Relaxed structures: TaSn2

Films of TaSn2 with (0001) faces were cut to different thicknesses. Each has the bulk's composition, and bare surfaces. The in-plane lattice was held at the bulk's, and all atoms relaxed.

TaSn2 (P6422), relaxed in r2SCAN+SOC:
{"group": "P6_422", "cell": {"a": 5.37, "c": 7.407}, "sites": [["Sn", "6i", 0.1673, 0.3345, 0], ["Ta", "3c", 0, 0.5, "1/3"]]}

The (0001) surface of TaSn2 (P6422), 7.4 Å film, relaxed in r2SCAN:
9
Lattice="5.3692 0 0 -2.6846 4.6499 0 0 0 17.9177" pbc="T T F"
Sn 1.382 0.876 6.293
Sn 1.303 3.774 6.293
Ta -1.342 2.325 6.709
Sn 4.056 0.758 8.959
Ta 1.342 2.325 8.959
Sn -1.372 3.892 8.959
Ta 2.685 0 11.209
Sn 0.068 1.635 11.624
Sn 2.616 3.015 11.624

The (0001) surface of TaSn2 (P6422), 7.4 Å film, relaxed in PBEsol:
9
Lattice="5.3379 0 0 -2.669 4.6228 0 0 0 17.9177" pbc="T T F"
Sn 1.365 0.852 6.318
Sn 1.304 3.77 6.318
Ta -1.334 2.311 6.703
Sn 4.026 0.757 8.959
Ta 1.334 2.311 8.959
Sn -1.357 3.866 8.959
Ta 2.669 0 11.215
Sn 0.056 1.608 11.6
Sn 2.613 3.014 11.6

The (0001) surface of TaSn2 (P6422), 7.4 Å film, relaxed in r2SCAN+SOC:
9
Lattice="5.3706 0 0 -2.6853 4.6511 0 0 0 17.9177" pbc="T T F"
Sn 1.378 0.872 6.295
Sn 1.308 3.779 6.295
Ta -1.343 2.326 6.708
Sn 4.06 0.756 8.959
Ta 1.343 2.326 8.959
Sn -1.375 3.895 8.959
Ta 2.685 0 11.21
Sn 0.066 1.629 11.623
Sn 2.619 3.022 11.623

The (0001) surface of TaSn2 (P6422), 9.8 Å film, relaxed in r2SCAN:
12
Lattice="5.3692 0 0 -2.6846 4.6499 0 0 0 20.3766" pbc="T T F"
Sn 1.397 0.878 6.249
Sn 1.288 3.772 6.249
Ta -1.342 2.325 6.717
Sn 4.018 0.726 8.95
Ta 1.342 2.325 8.921
Sn -1.333 3.924 8.95
Sn 0.047 1.533 11.427
Sn 2.638 3.117 11.427
Ta 2.685 0 11.455
Ta -1.342 2.325 13.66
Sn 1.458 0.771 14.127
Sn 1.226 3.879 14.127

The (0001) surface of TaSn2 (P6422), 9.8 Å film, relaxed in PBEsol:
12
Lattice="5.3379 0 0 -2.669 4.6228 0 0 0 20.3766" pbc="T T F"
Sn 1.373 0.856 6.284
Sn 1.296 3.767 6.284
Ta -1.334 2.311 6.713
Ta 1.335 2.311 8.936
Sn 3.992 0.731 8.955
Sn -1.322 3.892 8.955
Ta 2.669 0 11.441
Sn 0.041 1.531 11.421
Sn 2.628 3.091 11.421
Ta -1.334 2.311 13.664
Sn 1.428 0.761 14.092
Sn 1.241 3.862 14.092

The (0001) surface of TaSn2 (P6422), 9.8 Å film, relaxed in r2SCAN+SOC:
12
Lattice="5.3706 0 0 -2.6853 4.6511 0 0 0 20.3766" pbc="T T F"
Sn 1.376 0.874 6.257
Sn 1.309 3.777 6.257
Ta -1.343 2.326 6.713
Sn 4.019 0.727 8.947
Ta 1.343 2.326 8.932
Sn -1.334 3.924 8.947
Ta 2.685 0 11.445
Sn 0.047 1.534 11.429
Sn 2.639 3.117 11.429
Ta -1.343 2.326 13.664
Sn 1.445 0.755 14.12
Sn 1.24 3.897 14.12

The (0001) surface of TaSn2 (P6422), 12.3 Å film, relaxed in r2SCAN:
15
Lattice="5.3692 0 0 -2.6846 4.6499 0 0 0 22.8355" pbc="T T F"
Sn 1.383 0.892 6.253
Sn 1.302 3.758 6.253
Ta -1.342 2.325 6.706
Sn 4.027 0.71 8.918
Sn -1.342 3.94 8.918
Ta 1.342 2.325 8.969
Ta 2.685 0 11.418
Sn 0 1.57 11.418
Sn 2.685 3.08 11.418
Sn 1.342 0.71 13.917
Ta -1.342 2.325 13.866
Sn 1.342 3.94 13.917
Ta 1.342 2.325 16.129
Sn 3.986 0.892 16.583
Sn -1.302 3.758 16.583

The (0001) surface of TaSn2 (P6422), 12.3 Å film, relaxed in PBEsol:
15
Lattice="5.3379 0 0 -2.669 4.6228 0 0 0 22.8355" pbc="T T F"
Sn 1.364 0.868 6.286
Sn 1.305 3.754 6.286
Ta -1.334 2.311 6.714
Sn 4 0.712 8.932
Sn -1.331 3.911 8.932
Ta 1.334 2.311 8.975
Ta 2.669 0 11.418
Sn 0 1.563 11.418
Sn 2.669 3.06 11.418
Sn 1.338 0.712 13.903
Ta -1.334 2.311 13.861
Sn 1.331 3.911 13.903
Ta 1.334 2.311 16.122
Sn 3.974 0.868 16.549
Sn -1.305 3.754 16.549

The (0001) surface of TaSn2 (P6422), 12.3 Å film, relaxed in r2SCAN+SOC:
15
Lattice="5.3706 0 0 -2.6853 4.6511 0 0 0 22.8355" pbc="T T F"
Sn 1.369 0.883 6.254
Sn 1.316 3.768 6.254
Ta -1.343 2.326 6.706
Sn 4.027 0.708 8.918
Sn -1.342 3.943 8.918
Ta 1.343 2.326 8.964
Ta 2.685 0 11.418
Sn 0 1.569 11.418
Sn 2.685 3.082 11.418
Sn 1.343 0.708 13.917
Ta -1.343 2.326 13.871
Sn 1.342 3.943 13.917
Ta 1.343 2.326 16.129
Sn 4.001 0.883 16.582
Sn -1.316 3.768 16.582

The (0001) surface of TaSn2 (P6422), 14.8 Å film, relaxed in r2SCAN:
18
Lattice="5.3692 0 0 -2.6846 4.6499 0 0 0 25.2943" pbc="T T F"
Sn 1.372 0.887 6.228
Sn 1.312 3.763 6.228
Ta -1.342 2.325 6.696
Sn 4.02 0.701 8.906
Ta 1.342 2.325 8.943
Sn -1.335 3.949 8.906
Ta 2.685 0 11.441
Sn -0.007 1.56 11.391
Sn 2.692 3.09 11.391
Sn 1.354 0.774 13.903
Ta -1.342 2.325 13.854
Sn 1.33 3.876 13.903
Sn 4.088 0.818 16.388
Ta 1.342 2.325 16.351
Sn -1.403 3.832 16.388
Ta 2.685 0 18.598
Sn 0.082 1.632 19.067
Sn 2.602 3.018 19.067

The (0001) surface of TaSn2 (P6422), 14.8 Å film, relaxed in PBEsol:
18
Lattice="5.3379 0 0 -2.669 4.6228 0 0 0 25.2943" pbc="T T F"
Sn 1.356 0.863 6.271
Sn 1.313 3.76 6.271
Ta -1.334 2.311 6.709
Sn 3.994 0.705 8.926
Sn -1.325 3.918 8.926
Ta 1.334 2.311 8.961
Ta 2.669 0 11.442
Sn -0.007 1.553 11.399
Sn 2.676 3.07 11.399
Sn 1.349 0.77 13.896
Ta -1.334 2.311 13.853
Sn 1.32 3.852 13.896
Ta 1.334 2.311 16.333
Sn 4.055 0.812 16.369
Sn -1.386 3.811 16.369
Ta 2.669 0 18.586
Sn 0.069 1.606 19.024
Sn 2.599 3.017 19.024

The (0001) surface of TaSn2 (P6422), 14.8 Å film, relaxed in r2SCAN+SOC:
18
Lattice="5.3706 0 0 -2.6853 4.6511 0 0 0 25.2943" pbc="T T F"
Sn 1.362 0.879 6.232
Sn 1.323 3.772 6.232
Ta -1.343 2.326 6.699
Sn 4.021 0.7 8.907
Ta 1.343 2.326 8.942
Sn -1.335 3.951 8.907
Ta 2.685 0 11.438
Sn -0.007 1.559 11.392
Sn 2.692 3.092 11.392
Sn 1.354 0.773 13.903
Ta -1.343 2.326 13.856
Sn 1.331 3.878 13.903
Sn 4.089 0.819 16.387
Ta 1.343 2.326 16.352
Sn -1.404 3.832 16.387
Ta 2.685 0 18.596
Sn 0.08 1.62 19.062
Sn 2.605 3.031 19.062
